Relaxed surfaces of MgZrBi (P4/nmm)

Miller indices refer to the conventional cell with roughly a = 4.2 Å, c = 7.9 Å. A slab's termination, or an adsorbate's site, needn't be the most stable one. Unless it was free, the lattice is the bulk crystal's, which may come from another functional.

A (111) slab (10 Bi, 10 Mg and 10 Zr atoms), relaxed in r2SCAN:
30
Lattice="5.939 0 0 2.9695 8.671 0 0 0 27.322" pbc="T T F"
Bi 5.939 0.834 7.321
Zr 2.969 1.254 8.128
Bi 2.969 4.178 8.13
Mg 4.521 6.887 8.068
Mg 7.357 6.887 8.068
Zr 5.939 3.602 8.592
Zr 5.939 0.17 10.367
Bi 5.939 8.304 10.528
Mg 4.406 5.646 10.793
Mg 7.472 5.646 10.793
Zr 2.969 2.625 10.965
Bi 5.939 2.961 11.412
Bi 2.969 7.31 13.134
Zr 5.939 7.708 13.406
Mg 4.469 4.603 13.661
Mg 7.409 4.603 13.661
Zr 5.939 1.499 13.916
Bi 2.969 1.896 14.188
Bi 5.939 6.245 15.91
Zr 2.969 6.582 16.357
Mg 1.533 3.56 16.529
Mg 4.406 3.56 16.529
Bi 5.939 0.902 16.794
Zr 2.969 0.365 16.955
Zr 5.939 5.605 18.73
Bi 2.969 5.029 19.192
Zr 2.969 7.952 19.194
Mg 1.418 2.319 19.254
Mg 4.521 2.319 19.254
Bi 5.939 8.373 20.001

A (100) slab (16 Bi, 16 Mg and 16 Zr atoms), relaxed in r2SCAN with the first 18 atoms held:
48
Lattice="8.1467 0 0 0 8.399 0 0 0 31.798" pbc="T T F"
Bi 2.376 1.05 13.799
Zr 5.349 1.05 13.799
Mg 0 3.15 13.799
Bi 2.376 5.249 13.799
Zr 5.349 5.249 13.799
Mg 0 7.349 13.799
Mg 0 1.05 15.899
Zr 2.798 3.15 15.899
Bi 5.77 3.15 15.899
Mg 0 5.249 15.899
Zr 2.798 7.349 15.899
Bi 5.77 7.349 15.899
Bi 2.376 1.05 17.999
Zr 5.349 1.05 17.999
Mg 0 3.15 17.999
Bi 2.376 5.249 17.999
Zr 5.349 5.249 17.999
Mg 0 7.349 17.999
Bi 6.219 7.469 7.566
Mg 7.619 4.778 8.212
Zr 3.388 7.371 8.263
Mg 7.376 1.846 8.447
Bi 2.101 1.343 9.341
Bi 2.251 4.982 9.385
Mg 0.094 7.379 9.742
Zr 5.154 5.489 9.88
Zr 4.97 0.782 10.003
Mg 0.066 4.947 11.471
Zr 2.902 7.397 11.507
Mg 0.061 1.307 11.578
Bi 5.771 3.149 11.633
Zr 2.811 3.149 11.712
Bi 6.019 7.327 11.899
Bi 6.019 3.128 19.899
Zr 2.811 7.348 20.086
Mg 0.061 5.506 20.22
Bi 5.771 7.348 20.165
Mg 0.066 0.748 20.327
Zr 2.902 3.198 20.291
Zr 4.97 4.982 21.795
Zr 5.154 1.29 21.918
Mg 0.094 3.18 22.056
Bi 2.251 0.782 22.413
Bi 2.101 5.542 22.457
Mg 7.376 6.045 23.351
Zr 3.388 3.172 23.535
Mg 7.619 0.579 23.586
Bi 6.219 3.27 24.232

A (100) slab (24 Bi, 24 Mg and 24 Zr atoms), relaxed in r2SCAN with the first 18 atoms held:
72
Lattice="8.1467 0 0 0 8.399 0 0 0 40.197" pbc="T T F"
Bi 2.376 1.05 17.999
Zr 5.349 1.05 17.999
Mg 0 3.15 17.999
Bi 2.376 5.249 17.999
Zr 5.349 5.249 17.999
Mg 0 7.349 17.999
Mg 0 1.05 20.098
Zr 2.798 3.15 20.098
Bi 5.77 3.15 20.098
Mg 0 5.249 20.098
Zr 2.798 7.349 20.098
Bi 5.77 7.349 20.098
Bi 2.376 1.05 22.198
Zr 5.349 1.05 22.198
Mg 0 3.15 22.198
Bi 2.376 5.249 22.198
Zr 5.349 5.249 22.198
Mg 0 7.349 22.198
Bi 6.134 7.458 7.609
Mg 7.5 4.771 8.248
Zr 3.298 7.368 8.27
Mg 7.297 1.831 8.469
Bi 2.021 1.336 9.343
Bi 2.152 4.979 9.373
Mg 8.11 7.38 9.817
Zr 5.045 5.517 9.94
Zr 4.895 0.763 10.048
Mg 8.108 4.905 11.458
Zr 2.814 7.398 11.489
Mg 8.103 1.346 11.594
Zr 2.718 3.14 11.689
Bi 5.672 3.152 11.66
Bi 5.903 7.323 12.015
Bi 2.295 5.279 13.724
Mg 0.067 7.325 13.736
Bi 2.29 1.031 13.757
Zr 5.253 1.131 13.883
Mg 8.086 3.186 13.86
Zr 5.244 5.157 13.9
Zr 2.765 3.16 15.833
Zr 2.78 7.34 15.834
Mg 8.142 1.026 15.886
Mg 8.144 5.278 15.91
Bi 5.779 7.351 15.901
Bi 5.767 3.144 15.971
Bi 5.767 7.344 24.226
Mg 8.144 1.078 24.287
Bi 5.779 3.151 24.296
Mg 8.142 5.226 24.311
Zr 2.78 3.141 24.363
Zr 2.765 7.359 24.364
Zr 5.244 0.958 26.297
Zr 5.253 5.331 26.314
Mg 8.086 7.385 26.337
Bi 2.29 5.23 26.44
Bi 2.295 1.08 26.473
Mg 0.067 3.126 26.461
Bi 5.903 3.124 28.182
Zr 2.718 7.34 28.508
Bi 5.672 7.352 28.537
Mg 8.103 5.545 28.603
Mg 8.108 0.705 28.739
Zr 2.814 3.198 28.708
Zr 4.895 4.963 30.149
Zr 5.045 1.318 30.257
Mg 8.11 3.181 30.38
Bi 2.152 0.779 30.824
Bi 2.021 5.536 30.854
Mg 7.297 6.03 31.728
Mg 7.5 0.572 31.949
Zr 3.298 3.169 31.927
Bi 6.134 3.259 32.588
